Relaxed structures: amorphous Ta76B24

A learned potential made each cell by melting and quenching, and DFT then relaxed it at 0 K.

A cell of the glass, with its volume free (24 B and 76 Ta atoms), relaxed in r2SCAN:
100
Lattice="11.5905 0 0 0 11.5905 0 0 0 11.5905" pbc="T T T"
Ta 5.236 8.231 0.041
Ta 7.941 4.089 0.162
Ta 10.773 10.621 0.169
B 3.015 4.706 0.409
Ta 10.222 5.545 0.546
Ta 9.977 8.155 0.474
Ta 9.63 1.35 0.643
Ta 3.842 1.088 0.701
B 2.602 3.027 0.695
Ta 2.704 9.967 0.668
Ta 7.761 10.56 0.95
Ta 2.785 7.068 1.016
Ta 7.591 7.257 1.035
Ta 0.918 1.442 1.054
B 0.443 6.911 1.291
Ta 5.29 5.764 1.627
Ta 1.094 4.605 1.717
B 6.296 3.713 1.759
B 6.087 0.615 1.94
B 5.507 2.224 1.944
Ta 5.038 10.221 2.05
Ta 0.556 9.007 2.502
Ta 7.806 2.015 2.58
Ta 10.365 3.38 2.565
Ta 3.626 3.49 2.561
Ta 8.005 5.209 2.835
B 1.435 6.741 2.951
Ta 2.551 11.417 3.04
Ta 8.996 9.024 3.087
Ta 10.616 0.156 3.192
Ta 10.677 6.562 3.266
Ta 3.221 8.525 3.381
Ta 7.18 11.029 3.631
Ta 6.061 8.06 3.759
Ta 4.977 1.176 3.983
Ta 6.014 3.715 4.111
B 6.045 5.887 4.091
Ta 1.103 1.758 4.198
B 8.541 3.444 4.237
Ta 3.597 5.834 4.18
B 9.668 4.849 4.524
Ta 0.932 4.659 4.63
B 9.209 10.86 4.691
Ta 8.242 6.964 5.06
Ta 1.155 7.413 5.217
Ta 4.817 10.307 5.207
Ta 10.606 9.05 5.253
Ta 1.607 10.32 5.272
B 3.037 0.519 5.365
Ta 10.487 2.842 5.418
Ta 3.238 2.957 5.406
Ta 8.04 1.308 5.534
B 6.224 8.133 6.077
Ta 7.875 9.693 6.145
Ta 10.673 0.103 6.349
Ta 8.1 4.288 6.322
Ta 3.569 8.107 6.282
B 4.246 1.065 6.484
Ta 5.569 5.983 6.497
Ta 10.495 5.815 6.599
Ta 5.58 3.06 6.761
B 9.531 7.952 6.934
B 11.251 7.953 7.177
Ta 1.751 1.137 7.333
Ta 3.113 4.745 7.352
Ta 6.207 0.295 7.514
B 8.502 11.471 7.554
Ta 0.513 3.551 7.75
Ta 3.588 10.734 7.666
Ta 0.961 9.742 7.867
Ta 9.457 1.981 7.967
Ta 7.846 6.97 7.964
B 6.78 4.818 8.128
Ta 1.422 6.732 8.068
B 3.882 6.898 8.09
Ta 5.62 8.747 8.196
Ta 9.81 9.773 8.41
B 7.505 10.228 8.427
B 5.091 4.272 8.797
Ta 4.184 1.826 8.939
B 11.267 5.256 8.864
Ta 9.067 4.658 9.142
Ta 6.895 2.841 9.178
Ta 10.374 7.267 9.254
Ta 11.325 0.875 9.553
Ta 3.161 8.596 9.622
Ta 8.369 0.047 9.96
Ta 2.219 11.443 10.035
Ta 3.735 5.836 10.116
Ta 6.367 5.947 10.091
Ta 2.048 2.964 10.171
Ta 7.709 8.743 10.245
B 8.872 2.381 10.296
Ta 5.177 10.774 10.268
B 8.573 6.473 10.572
Ta 11.014 3.359 10.737
Ta 1.122 5.764 10.66
Ta 0.758 8.543 10.918
Ta 4.959 3.565 11.286
Ta 6.665 1.44 11.503

A cell of the glass, with its volume free (24 B and 76 Ta atoms), relaxed in r2SCAN:
100
Lattice="11.5919 0 0 0 11.5919 0 0 0 11.5919" pbc="T T T"
Ta 3.678 0.814 0.026
Ta 3.445 8.339 0.148
Ta 7.856 10.968 0.305
Ta 7.966 2.728 0.386
Ta 1.317 5.643 0.42
Ta 11.042 2.934 0.498
B 9.519 1.076 0.642
Ta 4.312 5.856 0.62
Ta 7.205 5.633 0.887
Ta 9.072 8.109 0.852
Ta 10.804 10.694 0.861
Ta 2.406 3.179 0.96
Ta 5.262 3.331 1.099
Ta 6.232 8.573 1.051
B 11.042 6.873 1.328
B 1.42 9.632 1.276
B 10.826 1.159 1.747
Ta 1.482 0.55 1.84
Ta 5.93 0.646 1.925
Ta 9.808 4.991 1.952
Ta 3.641 10.001 2.032
B 3.73 1.611 2.185
B 0.597 4.184 2.275
B 0.262 5.877 2.414
Ta 1.801 7.54 2.478
Ta 8.729 0.955 2.704
B 5.726 5.037 2.768
B 11.002 0.124 3.066
Ta 3.334 5.059 3.133
Ta 7.548 3.529 3.163
Ta 4.812 7.269 3.151
Ta 9.207 9.915 3.17
Ta 7.648 6.784 3.439
Ta 10.447 7.433 3.503
Ta 0.718 9.9 3.547
Ta 10.967 2.551 3.562
Ta 6.083 9.79 3.565
Ta 2.121 2.701 3.668
Ta 4.915 2.81 3.9
Ta 3.498 0.112 4.014
B 0.878 0.625 4.128
Ta 0.553 5.187 4.449
B 2.393 6.61 4.615
Ta 6.752 0.546 4.741
B 0.903 7.672 4.692
B 8.99 2.251 4.756
Ta 3.2 8.855 4.823
Ta 9.326 4.7 5.079
Ta 5.907 5.168 5.219
Ta 10.361 0.271 5.282
B 3.929 6.54 5.414
B 11.134 6.861 5.652
Ta 7.997 9.701 5.667
Ta 5.849 7.853 5.884
Ta 0.963 2.086 6.016
Ta 2.872 4.483 6.005
Ta 10.941 9.143 5.969
Ta 7.259 2.74 6.109
Ta 3.936 1.643 6.159
Ta 4.942 10.452 6.173
Ta 1.739 10.734 6.209
Ta 8.831 7.222 6.393
Ta 1.713 7.117 6.805
Ta 11.325 5.046 7.142
Ta 9.989 2.638 7.239
Ta 8.79 11.574 7.563
Ta 7.771 5.065 7.66
Ta 4.474 6.054 7.828
B 9.362 9.034 7.765
Ta 6.036 0.41 7.879
Ta 5.187 3.342 7.869
Ta 0.096 0.208 8.103
B 2.189 5.305 8.151
Ta 1.732 3.047 8.294
Ta 3.737 9.094 8.263
Ta 7.036 9.182 8.305
B 1.895 10.372 8.395
Ta 3.275 0.619 8.637
Ta 0.168 8.801 8.562
Ta 7.716 2.397 8.865
B 11.29 3.177 9.635
Ta 0.263 5.589 9.612
Ta 9.045 7.197 9.569
B 7.554 11.486 9.588
Ta 2.545 7.061 9.663
Ta 9.442 9.903 9.898
Ta 9.845 1.139 10.046
Ta 3.415 4.117 10.101
Ta 9.317 4.373 10.091
Ta 5.726 7.317 10.08
Ta 6.336 4.499 10.174
B 11.449 10.777 10.22
Ta 5.731 1.626 10.395
Ta 1.138 1.38 10.527
Ta 5.378 10.327 10.457
B 1.138 3.659 10.588
B 7.489 8.8 10.697
Ta 2.04 10.377 10.688
Ta 0.169 8.236 11.24
B 10.335 6.241 11.435

A cell of the glass, with its volume free (24 B and 76 Ta atoms), relaxed in r2SCAN:
100
Lattice="11.5869 0 0 0 11.5869 0 0 0 11.5869" pbc="T T T"
B 7.848 2.848 0.059
Ta 8.393 9.728 0.308
B 3.42 8.234 0.354
Ta 8.713 0.798 0.505
Ta 0.07 10.702 0.622
Ta 5.06 9.782 0.775
Ta 6.946 4.674 0.932
Ta 3.552 4.024 0.953
Ta 3.487 0.64 1.094
Ta 1.229 2.17 1.142
Ta 9.922 3.321 1.14
Ta 1.205 7.71 1.171
B 9.805 5.7 1.456
B 10.744 1.176 1.575
B 7.304 2.331 1.616
Ta 6.834 7.893 1.709
Ta 9.929 8.154 1.741
Ta 0.548 4.747 2.026
B 8.366 6.359 2.213
Ta 4.221 7.069 2.199
Ta 6.689 11.473 2.248
Ta 2.725 9.481 2.482
B 0.21 9.351 2.667
Ta 9.804 10.923 2.745
B 7.996 9.461 2.85
Ta 5.339 2.615 2.868
B 7.419 3.514 2.934
B 4.061 4.758 3.206
Ta 1.025 0.008 3.363
Ta 9.288 4.689 3.541
Ta 6.37 5.506 3.474
Ta 8.435 1.615 3.578
Ta 11.203 2.414 3.601
Ta 2.499 2.79 3.551
Ta 11.171 6.851 3.599
Ta 2.222 6.167 3.699
Ta 3.88 0.015 3.814
Ta 5.699 9.307 3.929
B 1.251 8.608 3.985
B 4.389 6.144 4.298
Ta 8.154 7.562 4.431
Ta 10.646 9.173 4.816
B 4.505 2.109 4.908
Ta 8.152 10.486 4.981
Ta 6.764 3.318 5.297
Ta 0.563 4.67 5.307
Ta 3.603 8.119 5.291
B 8.019 5.258 5.394
Ta 6.016 0.469 5.533
Ta 3.901 4.255 5.515
Ta 10.533 0.258 5.57
Ta 9.629 3.236 5.843
B 4.331 10.414 5.789
B 8.316 1.201 5.852
Ta 1.756 10.43 5.885
Ta 5.955 6.285 6.033
Ta 1 7.628 6.013
Ta 10.002 6.331 6.137
Ta 0.823 2.063 6.251
B 2.333 5.822 6.292
Ta 3.277 1.259 6.644
B 8.761 8.598 6.606
Ta 6.194 9.044 6.801
B 7.838 7.187 7.083
B 7.611 2.089 7.17
B 5.318 4.663 7.609
Ta 10.69 9.585 7.565
Ta 7.762 11.344 7.646
Ta 7.905 4.455 7.681
Ta 10.01 1.627 7.983
Ta 5.389 2.246 8.034
Ta 2.495 4.025 7.955
Ta 3.81 6.59 7.974
Ta 4.149 10.874 8.106
Ta 11.026 4.15 8.195
Ta 2.002 8.911 8.34
Ta 0.744 6.414 8.366
B 0.892 2.352 8.655
Ta 9.589 6.763 8.748
Ta 0.946 11.493 8.791
Ta 6.54 6.53 8.97
Ta 8.05 8.922 9.055
Ta 7.734 1.908 9.567
Ta 4.689 8.694 9.627
Ta 9.664 11.079 9.786
Ta 4.755 4.265 9.864
Ta 2.957 1.85 9.981
Ta 6.443 11.007 10.188
Ta 9.018 4.275 10.272
Ta 11.193 8.681 10.315
Ta 1.313 4.036 10.526
Ta 2.497 6.702 10.457
Ta 11.172 1.767 10.592
B 6.629 8.497 10.904
Ta 2.482 9.981 10.862
B 1.555 0.477 11.109
Ta 11.138 6.012 11.12
Ta 8.411 6.927 11.263
Ta 5.18 6.59 11.352
Ta 5.705 1.961 11.517

A cell of the glass, with its volume free (24 B and 76 Ta atoms), relaxed in r2SCAN:
100
Lattice="11.5906 0 0 0 11.5906 0 0 0 11.5906" pbc="T T T"
Ta 0.35 4.124 0.019
Ta 2.187 6.559 0.494
Ta 4.406 8.644 0.842
B 11.423 10.804 0.834
Ta 3.949 4.57 1.029
Ta 1.059 8.882 1.048
B 4.909 2.435 1.082
B 7.818 4.146 1.063
Ta 6.776 6.248 1.077
B 9.163 6.988 1.119
Ta 4.49 0.2 1.769
Ta 7.115 1.971 1.762
B 0.111 2.095 1.762
Ta 2.395 2.356 1.798
Ta 9.945 9.204 1.769
Ta 7.186 10.401 1.946
Ta 9.785 3.351 1.969
B 8.824 5.442 2.004
Ta 9.811 0.496 2.107
B 1.726 4.763 2.081
Ta 11.165 6.152 2.161
B 0.431 3.677 2.381
Ta 1.053 11.445 2.54
Ta 5.004 6.154 3.136
B 3.196 4.582 3.208
Ta 7.115 4.223 3.283
Ta 2.276 6.738 3.321
Ta 8.329 7.409 3.297
Ta 3.248 9.614 3.294
Ta 5.929 8.706 3.438
Ta 4.656 2.847 3.54
Ta 6.419 0.708 4.025
Ta 0.306 8.829 3.979
Ta 0.11 2.048 4.074
Ta 3.032 0.736 4.292
Ta 8.961 1.891 4.386
Ta 1.258 4.391 4.444
Ta 9.698 4.786 4.412
Ta 8.561 10.281 4.372
B 0.051 6.362 4.471
B 2.307 8.377 4.792
Ta 6.914 5.996 5.266
Ta 11.041 11.389 5.318
Ta 4.063 4.831 5.503
Ta 4.333 7.719 5.527
Ta 5.208 10.462 5.54
Ta 10.023 7.6 5.612
B 3.047 2.806 5.655
Ta 7.309 3.231 6.007
B 11.239 5.241 6.177
Ta 4.899 1.426 6.345
Ta 1.436 6.926 6.278
Ta 7.303 8.58 6.342
B 0.112 9.32 6.336
Ta 2.339 9.98 6.334
Ta 1.599 1.362 6.601
Ta 7.754 0.398 6.685
Ta 10.514 2.906 6.682
B 5.901 6.919 7.14
Ta 1.66 4.211 7.19
Ta 9 5.627 7.156
Ta 9.658 10.079 7.307
B 2.921 8.122 7.597
B 5.727 11.243 7.85
B 8.947 7.872 7.873
Ta 6.113 4.611 8.033
Ta 3.895 6.116 7.959
Ta 5.072 8.95 8.024
Ta 3.879 2.955 8.101
Ta 11.309 8.178 8.302
Ta 3.434 0.078 8.522
Ta 0.593 10.979 8.466
Ta 8.395 3.389 8.612
Ta 11.151 5.015 8.828
Ta 9.593 0.865 8.921
Ta 7.536 10.076 9.003
Ta 6.332 1.491 9.113
Ta 7.124 7.008 9.132
Ta 1.14 2.199 9.209
B 9.546 6.707 9.154
Ta 1.615 6.693 9.382
B 9.208 8.391 9.528
B 10.557 2.993 9.806
Ta 3.082 8.925 9.826
Ta 2.82 4.426 10.035
B 5.716 8.667 10.221
B 0.808 9.088 10.191
Ta 10.374 10.119 10.533
Ta 4.771 6.564 10.647
Ta 5.201 10.844 10.637
Ta 3.688 1.851 10.801
Ta 6.171 3.824 10.939
Ta 9.133 5.231 11.1
Ta 10.896 7.309 11.055
Ta 8.7 2.517 11.162
Ta 2.026 11.15 11.207
Ta 11.263 1.241 11.326
Ta 7.978 11.565 11.348
B 5.855 1.432 11.479
Ta 7.751 8.539 11.491

A cell of the glass, with its volume free (24 B and 76 Ta atoms), relaxed in r2SCAN:
100
Lattice="11.5656 0 0 0 11.5656 0 0 0 11.5656" pbc="T T T"
B 1.687 8.067 0.025
B 6.766 2.621 0.286
Ta 2.239 3.101 0.278
Ta 4.882 4.122 0.274
Ta 0.38 6.129 0.263
B 11.393 3.785 0.437
Ta 9.208 2.639 0.459
Ta 8.994 7.116 0.479
Ta 10.443 11.21 0.526
Ta 7.504 0.364 0.592
Ta 5.707 7.423 0.621
B 10.12 4.936 1.15
Ta 3.043 6.409 1.101
Ta 4.823 1.014 1.191
Ta 7.696 4.971 1.294
Ta 3.251 9.53 1.304
Ta 1.906 0.251 1.458
Ta 0.262 9.004 1.623
Ta 6.118 9.865 1.925
Ta 9.083 9.51 2.022
Ta 0.136 1.978 2.093
Ta 0.898 4.784 2.521
Ta 6.625 2.718 2.638
B 11.35 11.135 2.705
Ta 3.531 3.195 2.835
Ta 5.387 5.486 2.835
B 6.794 0.357 2.861
Ta 10.167 6.673 2.876
Ta 9.94 3.624 3.115
Ta 7.261 7.536 3.089
Ta 9.173 0.811 3.172
Ta 1.443 7.46 3.382
Ta 4.259 8.019 3.389
Ta 4.65 11.261 3.802
Ta 1.931 10.217 3.925
B 8.186 2.826 4.266
Ta 8.07 5.174 4.377
Ta 7.85 10.183 4.35
B 4.733 2.069 4.481
B 5.791 9.21 4.452
Ta 2.959 5.512 4.59
Ta 10.863 9.694 4.584
B 11.24 7.482 4.719
Ta 0.008 0.794 4.763
Ta 1.053 3.211 4.774
Ta 6.924 1.243 5.119
B 3.416 3.143 5.192
Ta 5.506 4.19 5.228
Ta 10.893 5.376 5.415
Ta 2.747 0.896 5.511
Ta 9.165 7.661 5.563
Ta 6.284 7.339 5.786
Ta 9.681 2.749 5.926
B 7.561 3.445 5.867
Ta 3.826 9.258 5.93
Ta 1.232 7.862 6.413
Ta 6.42 10.446 6.465
B 3.644 4.272 6.642
Ta 9.475 11.399 6.572
B 2.506 2.901 6.753
Ta 4.776 2.099 6.891
Ta 1.413 5.023 7.108
Ta 3.824 6.542 7.127
Ta 1.145 10.689 7.051
B 10.838 9.238 7.186
Ta 8.461 5.137 7.34
Ta 0.462 2.071 7.499
B 10.656 4.297 7.749
Ta 7.217 2.245 7.808
Ta 8.599 8.926 7.916
B 2.661 1.398 8.005
Ta 5.727 4.781 7.97
Ta 10.752 6.764 8.148
Ta 4.418 11.286 8.088
Ta 5.852 8.58 8.393
B 0.541 8.843 8.495
Ta 3.103 9.023 8.629
Ta 9.558 2.415 8.882
Ta 3.277 3.778 8.92
B 1.176 0.492 9.025
Ta 10.567 10.967 9.071
Ta 7.495 11.35 9.061
B 1.786 2.124 9.472
Ta 1.819 6.862 9.459
Ta 0.662 4.183 9.596
Ta 7.64 6.82 9.569
Ta 4.58 6.479 9.912
Ta 5.458 1.817 10.046
Ta 7.262 4.105 10.098
B 7.749 1.822 10.291
Ta 9.8 4.974 10.28
Ta 3.103 0.589 10.398
B 9.19 0.776 10.498
Ta 10.832 8.4 10.525
Ta 1.358 10.141 10.478
Ta 0 1.632 10.712
B 2.776 5.081 10.769
Ta 8.016 9.413 10.824
Ta 5.166 10.171 10.754
B 3.334 8.226 10.946

A cell of the glass, with its volume free (24 B and 76 Ta atoms), relaxed in r2SCAN:
100
Lattice="11.5864 0 0 0 11.5864 0 0 0 11.5864" pbc="T T T"
Ta 0.511 3.267 0.13
Ta 4.67 10.516 0.056
Ta 9.851 1.616 0.165
Ta 7.698 10.8 0.204
Ta 2.756 1.383 0.295
Ta 10.799 10.517 0.321
B 8.186 3.535 0.516
Ta 3.043 4.404 0.518
B 0.545 0.773 0.573
Ta 8.05 6.091 0.776
Ta 11.583 5.981 1.16
Ta 9.345 8.474 1.318
Ta 7.378 1.659 1.546
Ta 0.921 8.486 1.575
Ta 5.119 6.143 1.772
Ta 4.722 2.462 1.964
Ta 9.854 3.935 2.042
Ta 1.91 11.031 2.122
Ta 3.858 8.822 2.193
Ta 5.355 11.261 2.576
Ta 11.227 0.964 2.688
Ta 7.066 4.092 2.725
Ta 2.444 6.214 2.729
Ta 6.657 8.489 2.728
Ta 8.599 11.026 2.838
Ta 1.948 3.164 2.981
Ta 9.563 6.573 3.415
B 11.345 2.99 3.464
B 0.403 7.224 3.548
Ta 11.124 9.654 3.47
B 3.324 10.673 3.723
Ta 4.551 4.191 3.991
Ta 9.145 2.386 4.163
Ta 0.165 5.026 4.212
B 6.832 10.232 4.225
B 8.584 4.625 4.279
Ta 6.512 1.262 4.379
Ta 1.987 8.788 4.428
Ta 3.674 1.329 4.54
Ta 4.335 7.202 4.522
B 2.516 5.021 4.737
Ta 6.912 6.237 4.679
Ta 8.837 8.797 4.761
B 1.79 6.553 5.053
B 6.526 8.647 5.082
Ta 1.51 11.44 5.102
Ta 10.069 11.472 5.219
Ta 4.72 10.14 5.31
B 2.78 3.487 5.475
Ta 0.204 2.419 5.624
Ta 6.93 3.659 5.811
Ta 11.356 7.416 5.914
B 0.15 9.808 5.89
B 4.517 2.923 6.11
Ta 9.902 4.692 6.163
Ta 7.573 10.593 6.43
Ta 4.255 5.171 6.637
B 3.349 11.455 6.794
Ta 9.083 1.847 6.953
Ta 1.238 5.021 7.028
Ta 5.433 0.961 7.119
B 6.512 5.659 7.094
Ta 8.191 7.384 7.148
Ta 2.828 7.479 7.057
Ta 5.521 7.935 7.083
Ta 2.493 2.023 7.232
Ta 11.403 0.241 7.468
B 4.406 10.276 7.609
Ta 10.302 9.189 7.736
B 7.073 2.377 7.837
Ta 1.718 9.833 7.788
B 7.503 0.696 8.088
B 0.737 7.398 8.202
Ta 8.193 4.315 8.252
B 8.041 9.442 8.313
Ta 5.237 3.437 8.547
Ta 10.322 6.256 8.515
Ta 11.148 3.195 8.609
B 6.721 8.427 8.999
Ta 3.558 0.231 9.222
B 2.091 7.81 9.339
Ta 6.358 10.658 9.258
Ta 9.292 11.33 9.274
Ta 6.6 6.231 9.42
Ta 4.219 8.781 9.424
Ta 3.813 5.89 9.473
B 11.535 10.366 9.454
Ta 2.56 3.215 9.65
Ta 0.766 0.893 9.919
Ta 1.029 5.57 9.941
Ta 7.787 2.078 10.02
Ta 8.686 8.306 10.152
Ta 11.555 8.195 10.403
Ta 9.67 4.517 10.699
Ta 1.948 10.091 10.88
Ta 5.304 1.53 10.963
B 10.045 6.729 11.179
Ta 6.08 4.155 11.394
Ta 6.155 8.11 11.455
Ta 2.809 7.352 11.582
